Relaxed surfaces of TaNiTe2 (Pmna)

Miller indices refer to the conventional cell with roughly a = 7.9 Å, b = 7.3 Å, c = 6.2 Å. A slab's termination, or an adsorbate's site, needn't be the most stable one. Unless it was free, the lattice is the bulk crystal's, which may come from another functional.

A (010) slab (4 Ni, 4 Ta and 8 Te atoms), relaxed in RPBE:
16
Lattice="6.2835 0 0 0 7.9218 0 0 0 19.6133" pbc="T T F"
Te 4.713 1.98 7.44
Te 4.713 5.941 7.44
Te 1.589 0 8.116
Te 1.553 3.961 8.116
Ni 5.37 0 8.949
Ni 4.056 3.961 8.949
Ta 3.142 1.627 9.807
Ta 0 2.334 9.807
Ta 0 5.588 9.807
Ta 3.142 6.294 9.807
Ni 0.914 0 10.665
Ni 2.228 3.961 10.665
Te 4.695 0 11.497
Te 4.731 3.961 11.497
Te 1.571 1.98 12.174
Te 1.571 5.941 12.174

A (010) slab with H added as an adsorbate (1 H, 4 Ni, 4 Ta and 8 Te atoms), relaxed in RPBE with the first 10 atoms held:
17
Lattice="6.2835 0 0 0 7.9218 0 0 0 19.6133" pbc="T T F"
Te 4.713 1.98 6.19
Te 4.713 5.941 6.19
Te 1.589 0 6.866
Te 1.553 3.961 6.866
Ni 5.37 0 7.699
Ni 4.056 3.961 7.699
Ta 3.142 1.627 8.557
Ta 0 2.334 8.557
Ta 0 5.588 8.557
Ta 3.142 6.294 8.557
Ni 0.883 0.001 9.434
Ni 2.259 3.959 9.434
H 4.713 1.98 9.515
Te 4.766 4.138 10.296
Te 4.659 7.744 10.296
Te 1.571 1.98 10.929
Te 1.571 5.941 10.934

A (010) slab with H added as an adsorbate (1 H, 4 Ni, 4 Ta and 8 Te atoms), relaxed in RPBE with the first 10 atoms held:
17
Lattice="6.2835 0 0 0 7.9218 0 0 0 19.6133" pbc="T T F"
Te 4.713 1.98 6.19
Te 4.713 5.941 6.19
Te 1.589 0 6.866
Te 1.553 3.961 6.866
Ni 5.37 0 7.699
Ni 4.056 3.961 7.699
Ta 3.142 1.627 8.557
Ta 0 2.334 8.557
Ta 0 5.588 8.557
Ta 3.142 6.294 8.557
Ni 2.205 3.945 9.426
Ni 0.936 7.909 9.415
Te 4.708 0.004 10.237
Te 4.682 4.109 10.233
H 6.009 2.397 10.359
Te 1.744 1.904 10.943
Te 1.565 5.928 10.933

A (010) slab with H added as an adsorbate (1 H, 4 Ni, 4 Ta and 8 Te atoms), relaxed in RPBE with the first 10 atoms held:
17
Lattice="6.2835 0 0 0 7.9218 0 0 0 19.6133" pbc="T T F"
Te 4.713 1.98 6.19
Te 4.713 5.941 6.19
Te 1.589 0 6.866
Te 1.553 3.961 6.866
Ni 5.37 0 7.699
Ni 4.056 3.961 7.699
Ta 3.142 1.627 8.557
Ta 0 2.334 8.557
Ta 0 5.588 8.557
Ta 3.142 6.294 8.557
Ni 0.909 0 9.41
H 0.598 3.961 9.393
Ni 2.262 3.961 9.499
Te 4.687 0 10.247
Te 4.66 3.961 10.299
Te 1.583 1.91 10.96
Te 1.583 6.012 10.96

A (010) slab with OH added as an adsorbate (1 H, 4 Ni, 1 O, 4 Ta and 8 Te atoms), relaxed in RPBE with the first 10 atoms held:
18
Lattice="6.2835 0 0 0 7.9218 0 0 0 19.6133" pbc="T T F"
Te 4.713 1.98 6.19
Te 4.713 5.941 6.19
Te 1.589 0 6.866
Te 1.553 3.961 6.866
Ni 5.37 0 7.699
Ni 4.056 3.961 7.699
Ta 3.142 1.627 8.557
Ta 0 2.334 8.557
Ta 0 5.588 8.557
Ta 3.142 6.294 8.557
Ni 2.225 3.96 9.411
Ni 0.872 7.92 9.48
Te 4.726 3.953 10.232
Te 4.635 7.887 10.282
Te 1.562 1.993 10.928
Te 1.554 5.923 10.924
O 4.098 7.597 12.372
H 4.637 0.303 12.889

A (010) slab with OH added as an adsorbate (1 H, 4 Ni, 1 O, 4 Ta and 8 Te atoms), relaxed in RPBE with the first 10 atoms held:
18
Lattice="6.2835 0 0 0 7.9218 0 0 0 19.6133" pbc="T T F"
Te 4.713 1.98 6.19
Te 4.713 5.941 6.19
Te 1.589 0 6.866
Te 1.553 3.961 6.866
Ni 5.37 0 7.699
Ni 4.056 3.961 7.699
Ta 3.142 1.627 8.557
Ta 0 2.334 8.557
Ta 0 5.588 8.557
Ta 3.142 6.294 8.557
Ni 2.212 4.023 9.457
Ni 0.883 7.884 9.467
Te 4.714 3.965 10.247
Te 4.635 7.906 10.27
Te 1.561 1.982 10.921
Te 1.439 5.929 11.034
O 6.125 5.453 12.453
H 0.286 5.416 13.322
